Relaxed structures from a DFT study of a free-standing (111) film of 5 cation layers cut from cubic P-43m ZrO2; at -3% biaxial strain, bare

They can include metastable forms, forms that only their symmetry keeps from distorting, and reference structures, such as a clean host or a free molecule. Many lattices were held, and may come from another functional. Learned potentials proposed many of the starting structures, and made any amorphous part.

A bulk crystal (ZrO2), relaxed in r2SCAN+rVV10 with the lattice of the film's plane held:
{"group": "R3m", "cell": {"a": 7.001, "c": 9.232}, "sites": [["O", "3a", 0, 0, 0.2795], ["O", "3a", 0, 0, 0.7658], ["O", "9b", 0.0301, 0.5151, 0.7471], ["O", "9b", 0.0303, 0.5151, 0.2388], ["Zr", "3a", 0, 0, 0.9874], ["Zr", "9b", 0.0025, 0.5012, 0.0032]]}

A film (40 O and 20 Zr atoms), relaxed in r2SCAN+rVV10:
60
Lattice="7.0013 0 0 3.5007 6.0633 0 0 0 28.2" pbc="T T F"
O 3.763 0.133 6.989
O 1.995 3.191 6.993
O 5.276 3.049 7.13
O 0.042 0.026 7.259
Zr 7.172 4.149 7.681
Zr 1.827 1.063 8.034
Zr 5.36 1.093 7.98
Zr 3.625 4.097 7.979
O 7.236 2.251 8.62
O 5.566 5.148 8.621
O 3.51 2.027 8.828
O 8.665 5.006 8.847
O 5.508 1.117 10.086
O 3.721 4.213 10.084
O 1.658 0.96 10.258
O 6.947 4.012 10.542
Zr 3.567 2.061 10.916
Zr 8.781 5.071 10.95
Zr 7.083 2.075 11.097
Zr 5.337 5.099 11.095
O 3.687 0.173 11.652
O 1.994 3.109 11.654
O 5.108 2.951 11.946
O 10.41 6.01 11.942
O 7.172 2.148 13.204
O 5.447 5.138 13.204
O 8.581 4.955 13.454
O 3.357 1.937 13.569
Zr 10.484 6.053 14.022
Zr 5.221 3.014 14.062
Zr 3.513 0.003 14.241
Zr 1.76 3.041 14.24
O 5.41 1.071 14.782
O 3.633 4.149 14.78
O 1.541 0.89 15.068
O 6.82 3.937 15.08
O 3.586 0.066 16.335
O 1.851 3.071 16.335
O 5.036 2.907 16.583
O 10.307 5.949 16.658
Zr 1.662 0.958 17.2
Zr 6.917 3.992 17.189
Zr 5.191 0.977 17.323
Zr 3.443 4.005 17.323
O 7.057 2.072 17.937
O 5.324 5.074 17.939
O 3.279 1.892 18.166
O 8.513 4.914 18.153
O 5.27 1.005 19.407
O 3.507 4.058 19.408
O 1.506 0.868 19.597
O 6.773 3.908 19.64
Zr 3.402 1.963 20.294
Zr 6.892 1.952 20.308
Zr 5.14 4.988 20.306
Zr 8.652 4.994 20.288
O 8.73 3.006 21.061
O 6.97 6.054 21.06
O 5.023 2.898 21.2
O 10.283 5.935 21.211

A film (40 O and 20 Zr atoms), relaxed in r2SCAN+rVV10:
60
Lattice="7.0013 0 0 3.5007 6.0633 0 0 0 28.4" pbc="T T F"
O 3.793 0.181 7.035
O 2.024 3.249 7.019
O 5.307 3.084 7.168
O 0.065 0.072 7.301
Zr 7.212 4.179 7.709
Zr 5.389 1.14 8.018
Zr 3.657 4.142 8.022
Zr 1.861 1.09 8.076
O 5.591 5.183 8.644
O 7.277 2.297 8.666
O 3.529 2.076 8.868
O 8.692 5.04 8.89
O 5.532 1.165 10.122
O 3.757 4.26 10.13
O 1.686 0.987 10.307
O 6.959 4.058 10.593
Zr 3.591 2.099 10.955
Zr 8.801 5.112 10.983
Zr 7.113 2.117 11.149
Zr 5.359 5.14 11.155
O 3.723 0.219 11.718
O 2.013 3.152 11.662
O 5.128 2.982 12.001
O 10.416 6.055 11.993
O 7.214 2.196 13.26
O 5.459 5.186 13.254
O 8.601 4.974 13.53
O 3.348 1.991 13.632
Zr 6.994 0.023 14.07
Zr 5.23 3.056 14.104
Zr 3.536 0.051 14.302
Zr 8.773 3.084 14.336
O 5.418 1.116 14.775
O 3.665 4.195 14.877
O 1.552 0.911 15.147
O 6.806 3.985 15.152
O 3.637 0.125 16.405
O 1.849 3.116 16.413
O 5.044 2.888 16.689
O 10.253 6.017 16.744
Zr 1.655 0.988 17.258
Zr 6.909 4.028 17.252
Zr 3.465 4.058 17.423
Zr 5.174 1.008 17.45
O 5.308 5.111 17.813
O 7.081 2.117 18.1
O 3.233 1.944 18.282
O 8.508 4.911 18.279
O 5.234 1.034 19.538
O 3.574 4.131 19.517
O 1.493 0.809 19.738
O 6.673 3.982 19.764
Zr 6.912 2.006 20.33
Zr 3.379 1.968 20.388
Zr 8.607 5.03 20.384
Zr 5.058 4.985 20.697
O 8.7 3.035 21.105
O 3.459 0.022 21.238
O 4.967 2.929 21.376
O 10.242 5.932 21.381

A film (40 O and 20 Zr atoms), relaxed in r2SCAN+rVV10:
60
Lattice="7.0013 0 0 3.5007 6.0633 0 0 0 28.3" pbc="T T F"
O 3.777 0.136 7.021
O 2.007 3.195 7.028
O 5.283 3.053 7.164
O 0.049 0.028 7.297
Zr 7.181 4.154 7.706
Zr 5.368 1.097 8.017
Zr 3.635 4.101 8.015
Zr 1.834 1.068 8.074
O 7.244 2.257 8.653
O 5.58 5.152 8.654
O 3.518 2.028 8.867
O 8.668 5.006 8.884
O 5.519 1.122 10.124
O 3.732 4.217 10.121
O 1.661 0.961 10.3
O 6.948 4.012 10.59
Zr 3.573 2.063 10.956
Zr 8.785 5.073 10.982
Zr 7.09 2.076 11.144
Zr 5.343 5.103 11.142
O 3.695 0.175 11.688
O 2.001 3.114 11.69
O 5.108 2.951 11.995
O 10.408 6.008 11.988
O 7.18 2.148 13.25
O 5.451 5.145 13.251
O 8.58 4.954 13.514
O 3.351 1.934 13.622
Zr 5.22 3.014 14.107
Zr 10.482 6.051 14.067
Zr 3.514 0.003 14.301
Zr 1.76 3.042 14.3
O 5.412 1.076 14.83
O 3.637 4.149 14.829
O 1.536 0.887 15.127
O 6.812 3.932 15.137
O 3.587 0.064 16.393
O 1.849 3.074 16.393
O 5.03 2.904 16.654
O 10.297 5.944 16.72
Zr 6.91 3.989 17.248
Zr 1.654 0.955 17.255
Zr 5.187 0.976 17.392
Zr 3.439 4.003 17.392
O 7.056 2.069 17.998
O 5.32 5.076 17.999
O 3.267 1.886 18.231
O 8.505 4.91 18.221
O 5.263 1.006 19.473
O 3.503 4.054 19.473
O 1.497 0.864 19.671
O 6.761 3.903 19.706
Zr 3.394 1.96 20.359
Zr 6.885 1.951 20.376
Zr 5.133 4.986 20.376
Zr 8.645 4.991 20.355
O 8.723 3.005 21.127
O 6.964 6.05 21.126
O 5.014 2.893 21.27
O 10.272 5.929 21.279

A film (40 O and 20 Zr atoms), relaxed in r2SCAN+rVV10 with its symmetry held:
60
Lattice="7.0013 0 0 3.5007 6.0633 0 0 0 28" pbc="T T F"
O 3.501 0.108 6.982
O 1.844 2.977 6.982
O 5.157 2.977 6.982
O 0 0 7.209
Zr 7.001 4.042 7.61
Zr 1.753 1.012 7.939
Zr 5.249 1.012 7.939
Zr 3.501 4.04 7.939
O 7.001 2.227 8.643
O 5.429 4.95 8.643
O 8.573 4.95 8.643
O 3.501 2.021 8.773
O 1.601 0.924 10.057
O 5.4 0.924 10.057
O 3.501 4.215 10.057
O 7.001 4.042 10.516
Zr 3.501 2.021 10.846
Zr 7.001 2.044 10.96
Zr 5.27 5.042 10.96
Zr 8.732 5.042 10.96
O 3.501 0.187 11.68
O 1.912 2.938 11.68
O 5.089 2.938 11.68
O 0 0 11.844
O 7.001 2.206 13.141
O 5.411 4.961 13.141
O 8.592 4.961 13.141
O 3.501 2.021 13.508
Zr 0 0 13.901
Zr 3.501 0.008 14.042
Zr 1.757 3.028 14.042
Zr 5.244 3.028 14.042
O 1.6 0.924 14.746
O 5.401 0.924 14.746
O 3.501 4.216 14.746
O 7.001 4.042 14.944
O 3.501 0.165 16.218
O 1.893 2.949 16.218
O 5.108 2.949 16.218
O 0 0 16.558
Zr 7.001 4.042 17.023
Zr 1.75 1.011 17.097
Zr 5.251 1.011 17.097
Zr 3.501 4.042 17.097
O 7.001 2.171 17.826
O 5.381 4.978 17.826
O 8.622 4.978 17.826
O 3.501 2.021 17.998
O 1.631 0.942 19.244
O 5.37 0.942 19.244
O 3.501 4.18 19.244
O 7.001 4.042 19.502
Zr 3.501 2.021 20.113
Zr 7.001 2.008 20.08
Zr 5.239 5.059 20.08
Zr 8.763 5.059 20.08
O 3.501 0.099 20.894
O 1.836 2.982 20.894
O 5.165 2.982 20.894
O 0 0 21.018

A film (40 O and 20 Zr atoms), relaxed in r2SCAN+rVV10:
60
Lattice="7.0013 0 0 3.5007 6.0633 0 0 0 28.3" pbc="T T F"
O 1.727 2.732 7.025
O 5.263 2.733 7.027
O 6.999 6.033 7.166
O 3.497 6.013 7.3
Zr 7.001 3.837 7.709
Zr 1.764 0.873 8.018
Zr 5.231 0.873 8.018
Zr 3.501 3.95 8.077
O 5.33 4.73 8.656
O 8.668 4.728 8.657
O 3.496 2.01 8.868
O 6.998 2.123 8.886
O 1.711 0.73 10.125
O 5.285 0.731 10.124
O 3.499 4.15 10.301
O 6.999 4.108 10.591
Zr 3.498 1.943 10.957
Zr 6.999 1.989 10.986
Zr 5.252 4.955 11.144
Zr 8.746 4.955 11.143
O 1.803 2.781 11.692
O 5.193 2.781 11.693
O 6.998 0.112 11.988
O 3.498 0.169 11.995
O 5.271 4.84 13.251
O 8.728 4.839 13.251
O 7 2.222 13.51
O 3.499 2.195 13.622
Zr 3.498 0.039 14.109
Zr 6.999 0.026 14.067
Zr 1.745 3.022 14.298
Zr 5.253 3.021 14.298
O 1.723 0.843 14.831
O 5.275 0.843 14.83
O 3.499 4.291 15.124
O 6.999 4.261 15.135
O 1.763 2.928 16.391
O 5.236 2.927 16.391
O 3.499 0.256 16.648
O 7 0.236 16.719
Zr 7 4.148 17.246
Zr 3.499 4.153 17.254
Zr 1.751 1.085 17.388
Zr 5.247 1.085 17.388
O 5.265 4.983 17.996
O 8.734 4.983 17.997
O 3.5 2.289 18.227
O 7 2.306 18.216
O 1.739 1.003 19.47
O 5.262 1.003 19.47
O 3.499 4.334 19.664
O 7 4.317 19.704
Zr 3.5 2.143 20.356
Zr 7 2.144 20.351
Zr 5.246 5.188 20.371
Zr 8.751 5.188 20.371
O 5.241 3.069 21.123
O 8.76 3.069 21.123
O 3.502 0.273 21.265
O 7.003 0.263 21.275
